Relaxed structures: amorphous In49Zn32Sn19 oxide

A learned potential made each cell by melting and quenching, and DFT then relaxed it at 0 K.

A cell of the glass, with its volume free (In20O59Sn8Zn13), relaxed in r2SCAN+rVV10:
100
Lattice="10.9197 0 0 0 10.9197 0 0 0 10.9197" pbc="T T T"
Zn 1.89 6.306 0.104
Zn 10.245 7.697 0.283
O 4.432 10.066 0.564
In 2.338 9.772 0.916
O 8.154 3.503 1.015
O 9.969 0.813 1.05
O 5.589 5.31 1.063
Zn 0.907 1.83 1.182
O 0.243 6.243 1.231
Sn 4.272 3.748 1.318
O 2.706 7.654 1.389
O 0.391 8.915 1.44
O 8.172 6.274 1.537
In 6.119 10.654 1.666
In 4.657 7.155 1.752
O 6.393 8.494 1.766
O 1.569 0.237 2.21
O 2.908 2.533 2.194
O 0.058 3.261 2.267
Sn 7.034 4.658 2.276
In 9.035 2.101 2.404
In 9.979 5.168 2.442
Zn 10.594 10.418 2.424
O 5.772 3.07 2.585
In 1.172 7.491 2.837
O 3.671 5.154 2.883
O 7.385 0.838 3.096
In 7.792 7.814 3.121
O 9.029 9.481 3.125
In 1.878 4.013 3.19
O 4.785 0.19 3.39
Zn 2.945 0.883 3.378
O 8.532 3.959 3.567
O 0.752 5.64 3.745
O 4.385 7.634 3.814
O 6.594 5.921 3.89
O 10.067 1.012 3.986
O 9.304 6.729 4.054
Zn 4.944 9.422 4.285
In 5.844 1.882 4.397
Sn 8.5 10.702 4.633
Sn 4.621 5.793 4.732
O 1.149 8.393 4.691
O 6.952 9.157 4.888
O 2.11 0.665 5.092
Zn 0.483 1.881 5.163
O 1.692 3.408 5.181
O 5.004 3.913 5.272
In 8.304 5.272 5.258
Zn 0.785 10.21 5.436
O 7.496 1.147 5.741
Zn 1.045 5.212 5.666
O 2.849 5.978 5.744
In 10.128 7.715 5.746
O 9.821 9.797 5.898
O 4.729 1.684 6.186
O 4.506 9.247 6.182
Zn 3.26 3.096 6.257
O 10.201 5.4 6.371
In 2.682 7.944 6.369
O 5.466 6.501 6.535
O 8.126 7.221 6.62
Sn 6.344 8.309 6.669
O 10.436 1.907 6.826
O 7.615 4.129 6.806
In 3.498 0.217 6.964
O 1.889 9.809 7.05
Zn 5.714 3.387 7.153
O 0.634 7.462 7.25
In 8.418 2.179 7.278
O 2.393 1.877 7.846
Zn 7.952 5.864 7.97
O 4.054 4.164 8.054
In 0.072 5.713 8.412
O 3.481 7.669 8.354
Sn 0.371 1.81 8.644
O 6.74 2.532 8.643
O 6.312 8.517 8.638
O 4.759 10.88 8.631
O 1.061 3.934 8.663
In 4.739 6.073 8.659
In 0.867 9.025 8.714
O 10.645 10.741 9.052
O 9.324 2.126 9.284
Sn 2.86 3.214 9.439
O 9.207 5.359 9.361
O 6.65 5.593 9.398
Sn 4.41 9.153 9.555
Zn 5.691 1.247 9.714
O 0.682 7.212 9.806
O 2.449 9.681 9.83
In 7.985 3.741 9.913
O 1.514 1.924 10.323
In 8.995 10.852 10.35
O 4.971 7.429 10.55
O 8.755 8.673 10.53
O 4.473 2.572 10.579
In 7.133 7.377 10.61
O 7.053 0.422 10.864
O 2.975 4.733 10.872

A cell of the glass, with its volume free (In20O59Sn8Zn13), relaxed in r2SCAN+rVV10:
100
Lattice="10.8884 0 0 0 10.8884 0 0 0 10.8884" pbc="T T T"
In 1.107 2.515 0.107
In 7.727 6.911 0.078
O 7.75 10.831 0.059
O 5.543 2.208 0.495
In 2.852 10.314 0.542
O 2.876 1.524 0.637
O 1.604 4.53 0.59
Zn 2.312 6.758 0.844
O 9.516 6.113 0.939
O 10.674 1.145 0.994
O 8.131 3.076 1.089
O 4.269 6.507 1.091
O 6.886 8.252 1.479
O 2.733 8.632 1.624
Zn 4.879 8.565 1.555
Zn 8.079 9.773 1.649
O 4.805 10.711 1.575
O 6.891 5.473 1.684
O 10.033 9.312 1.863
Sn 4.34 1.802 2.08
O 3.525 3.644 2.294
Sn 8.793 4.682 2.263
Zn 10.146 0.27 2.645
Zn 7.455 2.055 2.645
O 10.629 3.907 2.592
In 4.899 5.114 2.577
O 1.257 6.629 2.608
In 10.375 7.616 2.946
O 8.145 0.321 3.022
In 1.711 4.534 3.029
In 6.913 7.163 3.365
O 5.728 2.396 3.49
O 3.26 1.106 3.611
O 8.86 6.326 3.56
In 2.746 7.888 3.6
O 4.881 8.135 3.617
O 8.355 3.45 3.902
O 3.313 5.803 3.968
Zn 10.252 2.992 4.325
O 5.992 5.488 4.374
O 10.474 0.979 4.503
O 7.479 8.749 4.544
O 2.233 9.661 4.609
In 1.639 0.945 4.824
O 1.255 3.333 4.827
Zn 7.672 10.814 4.855
O 10.773 8.229 4.967
In 4.6 1.566 5.132
Zn 5.55 9.101 5.191
In 7.032 3.932 5.44
Zn 8.998 8.153 5.614
O 5.841 0.034 5.725
In 4.254 6.175 5.813
O 8.079 1.652 6.209
O 2.343 7.182 6.212
Sn 1.36 8.958 6.256
O 2.885 1.716 6.402
O 5.565 2.801 6.503
O 8.825 10.006 6.458
Sn 9.871 0.796 6.725
O 5.32 7.862 6.66
O 0.855 0.005 6.757
O 8.358 4.875 6.763
O 10.54 2.636 7.045
In 1.583 3.422 7.029
O 5.748 5.281 6.995
O 3.037 4.878 7.231
O 8.329 7.681 7.378
O 3.185 9.609 7.47
In 6.492 1.204 7.592
Zn 4.65 3.924 7.839
Sn 7.214 6.172 7.901
O 0.533 8.193 7.926
Sn 1.799 6.54 8.114
In 2.614 0.557 8.223
In 9.199 3.719 8.243
O 0.442 5.086 8.301
Sn 4.712 8.644 8.41
Sn 8.346 9.426 8.412
O 6.459 10.049 8.452
O 9.57 0.153 8.753
O 4.702 1.158 8.877
O 3.541 7.038 8.934
O 2.144 2.481 9.03
O 7.644 2.381 9.054
O 6.207 7.249 9.376
O 8.033 5.241 9.53
O 5.053 4.231 9.704
In 0.162 8.956 9.921
O 1.514 10.473 9.881
O 10.217 3.251 10.025
O 9.047 8.396 9.981
Zn 3.943 2.637 10.059
Zn 4.678 6.044 10.167
O 1.104 7.075 10.233
O 4.476 9.399 10.264
In 5.777 0.198 10.534
Zn 6.796 3.585 10.519
In 10.839 5.287 10.454
In 9.039 1.512 10.586

A cell of the glass, with its volume free (In20O59Sn8Zn13), relaxed in r2SCAN+rVV10:
100
Lattice="10.9271 0 0 0 10.9271 0 0 0 10.9271" pbc="T T T"
O 7.119 3.483 0.064
Sn 3.824 1.724 0.218
O 1.105 5.746 0.185
O 9.143 5.703 0.267
In 9.729 1.149 0.356
In 5.456 4.414 0.687
O 2.632 3.328 0.943
In 6.878 9.467 0.989
Zn 6.79 1.723 1.08
Zn 10.554 4.671 1.112
O 10.549 2.808 1.222
Zn 7.764 6.626 1.193
O 0.635 8.364 1.216
O 2.969 0.186 1.383
O 5.03 2.543 1.733
O 4.97 8.332 1.778
O 10.651 0.092 2.136
O 8.207 8.307 2.132
O 6.304 5.664 2.184
O 8.274 1.356 2.265
O 6.11 10.871 2.35
O 0.596 5.405 2.749
Sn 1.557 7.306 2.671
In 9.989 9.123 2.668
In 2.238 4.131 2.799
In 4.292 9.993 2.812
In 1.572 0.442 2.937
O 3.182 6.168 2.945
In 9.853 2.361 3.172
O 8.951 4.239 3.31
O 2.339 9.132 3.307
In 5.085 7.043 3.435
Zn 4.825 2.002 3.635
O 1.061 2.457 3.567
Zn 7.098 4.543 3.599
Zn 7.588 0.121 3.669
O 10.919 7.664 3.94
O 3.5 0.634 4.153
O 3.45 3.458 4.329
In 10.127 5.509 4.385
O 6.244 2.984 4.512
O 9.026 9.882 4.476
O 4.83 8.868 4.617
O 5.911 5.753 4.868
O 1.04 0.064 4.972
O 9.213 1.588 5.128
O 8.548 6.438 5.278
O 6.647 0.357 5.384
In 2.137 2.123 5.408
Zn 4.664 4.339 5.397
In 2.771 9.706 5.452
Zn 8.581 8.316 5.572
O 0.628 5.57 5.827
Sn 7.413 2.171 5.963
Zn 0.499 7.498 5.991
Sn 10.177 10.914 5.959
O 2.309 7.891 6.258
O 8.167 3.937 6.447
In 5.785 9.65 6.406
Sn 7.149 5.669 6.554
O 10.189 8.832 6.632
O 0.58 2.59 6.692
O 7.011 7.922 6.685
O 3.275 1.973 7.115
O 5.32 4.474 7.145
O 3.871 9.919 7.247
O 0.661 10.804 7.495
In 0.667 4.484 7.571
O 8.887 10.878 7.676
O 6.512 1.887 7.753
Zn 4.772 2.712 8.012
In 2.899 7.919 8.234
In 1.559 1.537 8.357
O 2.523 5.642 8.435
O 4.927 7.43 8.528
O 6.348 9.982 8.52
O 10.056 5.322 8.632
Zn 4.654 5.57 8.554
O 7.242 5.748 8.571
Sn 10.334 9.636 8.605
In 7.086 7.905 8.821
Sn 7.454 0.697 9.064
Zn 4.442 10.428 9.13
O 0.946 8.347 9.172
O 1.176 3.322 9.328
O 9.121 8.278 9.409
O 8.868 2.123 9.517
In 8.477 4.243 9.555
O 2.825 0.628 9.753
O 4.179 3.285 9.802
In 10.572 6.827 10.013
O 3.466 8.946 10.13
Sn 2.454 4.578 10.216
O 0.064 10.827 10.154
O 5.562 0.808 10.457
O 4.151 5.719 10.725
O 6.64 7.71 10.821
O 8.096 10.754 10.783
Zn 4.645 7.594 10.853
In 1.738 9.797 10.865

A cell of the glass, with its volume free (In20O57Sn7Zn13), relaxed in r2SCAN+rVV10:
97
Lattice="10.7368 0 0 0 10.7368 0 0 0 10.7368" pbc="T T T"
O 7.195 3.785 0.023
In 3.285 0.201 0.279
O 5.465 6.913 0.529
O 7.568 10.708 0.65
O 8.081 7.8 0.832
In 1.132 7.238 0.901
In 8.923 3.081 1.016
In 1.827 3.553 1.005
O 1.798 1.42 1.083
O 4.75 1.495 1.146
O 3.929 3.972 1.156
Zn 4.072 5.894 1.415
O 4.508 9.476 1.416
In 9.263 9.635 1.372
O 9.207 5.008 1.819
In 6.169 0.439 2.1
O 1.293 5.294 2.082
O 10.704 2.853 2.282
O 10.241 7.927 2.291
O 7.745 1.992 2.549
Sn 8.429 6.789 2.504
O 2.173 7.815 2.674
O 6.853 5.442 2.855
O 10.172 10.695 2.875
In 1.329 1.224 3.092
Zn 4.232 3.663 3.072
In 3.68 9.144 3.268
Sn 10.462 4.622 3.364
O 4.098 5.709 3.366
Zn 7.257 3.669 3.602
O 7.115 8.005 3.623
Zn 0.543 8.832 3.674
O 5.285 0.002 3.909
O 2.915 2.49 3.866
Zn 2.253 6.169 3.882
O 2.073 10.202 4.048
In 9.194 1.367 4.099
O 9.392 6.22 4.203
Sn 5.776 6.486 4.162
O 5.568 3.396 4.435
O 9.042 3.482 4.497
O 1.116 4.753 4.758
O 4.739 8.1 4.781
Zn 4.469 1.566 4.885
O 0.384 1.548 5.003
In 6.477 9.517 5.216
O 8.066 0.275 5.488
O 2.231 7.275 5.48
O 10.624 8.97 5.558
In 2.019 3.193 5.804
Zn 8.452 6.588 5.86
O 6.401 5.909 6.005
In 1.329 10.647 6.082
O 2.887 1.287 6.327
Zn 9.555 3.911 6.325
O 7.678 8.274 6.443
O 5.51 1.858 6.549
In 5.617 3.973 6.628
Sn 0.669 7.359 6.719
In 3.739 8.18 6.705
O 3.551 4.32 6.771
O 5.086 9.802 6.819
O 9.943 5.813 6.894
Zn 7.355 1.545 6.972
In 9.152 9.775 7.041
O 7.772 3.466 7.156
O 0.434 3.35 7.312
O 2.002 9.067 7.418
In 4.257 0.725 7.85
Zn 6.561 7.286 7.838
O 0.159 0.247 7.879
O 1.636 6.292 8.109
O 10.113 8.194 8.079
O 8.127 0.372 8.267
O 4.588 7.191 8.379
In 3.324 5.256 8.694
In 0.167 4.969 8.815
In 0.808 1.979 8.878
Zn 8.06 3.886 8.98
O 5.237 4.453 9.026
O 7.865 6.01 8.972
O 7.34 8.595 9.132
Zn 0.94 9.491 9.083
O 2.702 1.095 9.203
O 5.841 1.47 9.179
O 4.801 9.872 9.586
Sn 6.772 10.446 9.553
O 1.823 3.845 9.678
Sn 9.021 7.597 9.741
O 9.823 3.14 9.802
Zn 6.466 5.661 10.292
O 10.463 6.322 10.33
Sn 4.149 8.104 10.31
O 10.217 9.196 10.39
In 5.258 2.953 10.522
O 2.286 9.036 10.521
O 2.919 6.447 10.636

A cell of the glass, with its volume free (In20O59Sn8Zn13), relaxed in r2SCAN+rVV10:
100
Lattice="10.9516 0 0 0 10.9516 0 0 0 10.9516" pbc="T T T"
Sn 10.284 8.755 0.041
O 5.944 9.177 0.033
In 1.492 4.967 0.124
O 5.37 0.963 0.219
O 7.454 5.687 0.258
O 0.746 1.657 0.351
In 9.731 2.453 0.834
O 2.854 0.261 0.877
In 6.926 7.653 0.929
O 3.513 8.526 0.877
O 7.699 2.955 1.04
Sn 4.582 10.271 1.128
O 8.959 7.986 1.355
O 0.621 9.251 1.422
Zn 6.013 2.159 1.583
O 1.211 6.404 1.565
O 5.506 4.22 1.778
Sn 2.042 1.793 1.891
O 9.4 0.699 1.959
O 1.758 3.796 1.979
Sn 7.671 4.596 2.138
Zn 2.049 8.045 2.081
O 9.676 4.192 2.305
Zn 10.815 10.541 2.567
O 7.201 6.543 2.735
O 3.739 2.201 2.896
O 7.087 9.243 2.947
In 3.637 4.399 2.988
In 0.264 5.313 3.065
O 4.292 10.08 3.082
O 6.37 1.233 3.252
O 1.228 0.711 3.387
Sn 8.661 7.968 3.402
In 8.127 0.202 3.497
O 4.328 6.346 3.462
O 10.279 6.944 3.965
O 2.11 8.395 4.029
O 7.443 4.321 4.136
O 9.738 9.609 4.057
O 1.977 5.134 4.316
In 2.583 10.437 4.401
In 5.65 9.437 4.524
In 4.971 1.887 4.603
In 6.08 5.884 4.575
O 4.675 3.997 4.808
O 9.044 1.418 5.007
Zn 8.73 3.301 5.089
In 3.145 6.823 5.168
O 7.79 7.464 5.188
In 0.281 8.358 5.273
O 10.117 4.602 5.47
O 7.201 10.392 5.54
O 5.082 7.75 5.625
O 4.249 10.933 5.607
O 1.537 2.265 5.793
In 10.858 0.91 5.87
O 1.098 10.204 5.913
In 1.17 4.3 5.988
O 6.038 2.273 6.353
In 8.864 6.054 6.36
O 1.436 6.907 6.365
Zn 4.895 3.965 6.727
Zn 8.266 8.957 6.652
Sn 7.509 1.018 6.8
O 6.664 5.519 6.763
O 9.937 7.802 6.935
O 3.979 5.768 7.114
O 8.561 2.737 7.196
O 9.116 10.752 7.301
Zn 2.26 1.733 7.549
Zn 4.342 10.393 7.5
Sn 5.498 7.112 7.612
O 3.66 3.019 7.913
O 0.296 1.469 8.019
Zn 7.359 4.047 8.034
O 0.954 4.588 8.023
O 7.064 8.287 8.029
O 4.153 8.611 8.139
In 0.494 6.814 8.208
O 6.202 0.267 8.279
O 9.012 5.14 8.316
In 10.225 3.333 8.599
Zn 2.992 4.797 8.602
O 3.207 0.484 8.782
Sn 9.964 0.207 9.071
In 4.897 1.772 9.248
O 6.102 3.459 9.286
Zn 6.948 9.724 9.375
O 2.089 6.499 9.549
O 5.268 6.576 9.645
O 0.485 9.901 9.623
O 9.193 1.86 9.789
O 10.307 7.126 9.915
In 3.598 7.829 9.951
O 8.8 9.852 10.105
Zn 1.826 0.227 10.219
Zn 9.129 5.639 10.25
O 3.377 4.23 10.491
O 10.529 4.228 10.553
In 5.422 4.773 10.703

A cell of the glass, with its volume free (In20O59Sn8Zn13), relaxed in r2SCAN+rVV10:
100
Lattice="10.8501 0 0 0 10.8501 0 0 0 10.8501" pbc="T T T"
O 5 1.351 0.027
In 2.152 9.076 0.084
O 6.755 9.083 0.099
In 4.254 6.664 0.19
O 7.128 3.472 0.259
O 4.426 4.509 0.278
In 0.443 1.679 0.379
O 8.173 6.108 0.464
O 2.117 0.202 0.766
Sn 9.97 7.02 0.828
O 9.863 3.173 0.89
O 10.029 0.187 1.243
Zn 8.255 2.015 1.195
O 3.529 8.262 1.45
O 0.613 8.4 1.501
In 6.557 4.841 1.656
O 5.742 6.75 1.667
Zn 5.612 1.32 1.887
In 3.3 3.837 1.902
O 1.533 2.623 1.98
In 6.498 8.628 2.146
O 8.766 8.398 2.226
O 10.109 6.002 2.561
In 2.518 0.671 2.748
In 0.121 4.113 2.681
O 1.969 5.306 2.663
Sn 10.335 9.675 2.705
O 4.052 1.992 2.814
O 7.198 2.091 2.876
O 6.007 10.511 2.934
In 2.292 7.563 2.984
O 4.932 4.404 3.097
O 7.39 5.338 3.521
Zn 8.517 6.826 3.451
O 0.718 0.238 3.755
O 2.979 9.717 3.803
O 9.817 2.894 3.925
O 9.043 10.751 3.89
O 6.014 8.023 4.161
O 0.506 8.283 4.176
In 5.338 6.059 4.256
Sn 7.157 0.804 4.457
Zn 4.777 2.887 4.531
Zn 8.15 3.812 4.508
O 3.351 6.757 4.585
Zn 2.384 5.095 4.753
In 4.812 9.745 4.754
Sn 10.267 1.254 4.992
O 0.504 4.926 5.206
O 8.707 7.612 5.223
Zn 1.477 9.692 5.197
O 5.259 0.985 5.261
O 6.434 3.43 5.429
O 3.221 3.555 5.451
In 10.525 6.729 5.493
Zn 8.96 9.504 5.498
O 7.108 9.98 5.572
O 8.484 1.496 5.961
O 8.74 4.69 6.248
O 5.946 6.111 6.342
O 10.56 10.19 6.282
O 0.582 2.028 6.428
In 6.776 8.05 6.376
O 4.801 8.848 6.665
O 2.429 10.389 6.7
In 10.505 3.854 6.972
Zn 5.447 1.256 7.196
Sn 6.864 4.399 7.15
In 3.078 3.334 7.475
O 10.825 7.085 7.527
O 2.794 7.094 7.67
Zn 4.547 6.267 7.795
In 0.919 0.511 7.913
Sn 3.265 9.045 7.911
O 1.42 4.483 8.022
O 8.021 8.284 7.983
O 4.785 4.391 8.148
O 3.826 1.583 8.167
O 6.659 2.64 8.188
O 6.577 10.809 8.152
In 8.295 1.326 8.277
In 10.022 8.857 8.259
O 9.571 2.99 8.659
O 7.538 5.34 8.797
Sn 1.279 6.277 8.838
O 9.863 0.027 8.866
O 1.373 9.312 8.948
O 5.256 7.258 9.318
O 1.484 1.78 9.467
O 3.979 9.91 9.616
In 7.329 7.283 9.691
Zn 5.57 3.381 9.805
Zn 3.231 1.052 9.991
Sn 5.955 10.638 9.994
In 8.907 4.351 10.113
O 10.654 5.76 10.2
O 9.467 8.373 10.266
O 2.26 6.946 10.404
O 7.723 0.796 10.539
Zn 8.962 10.181 10.698
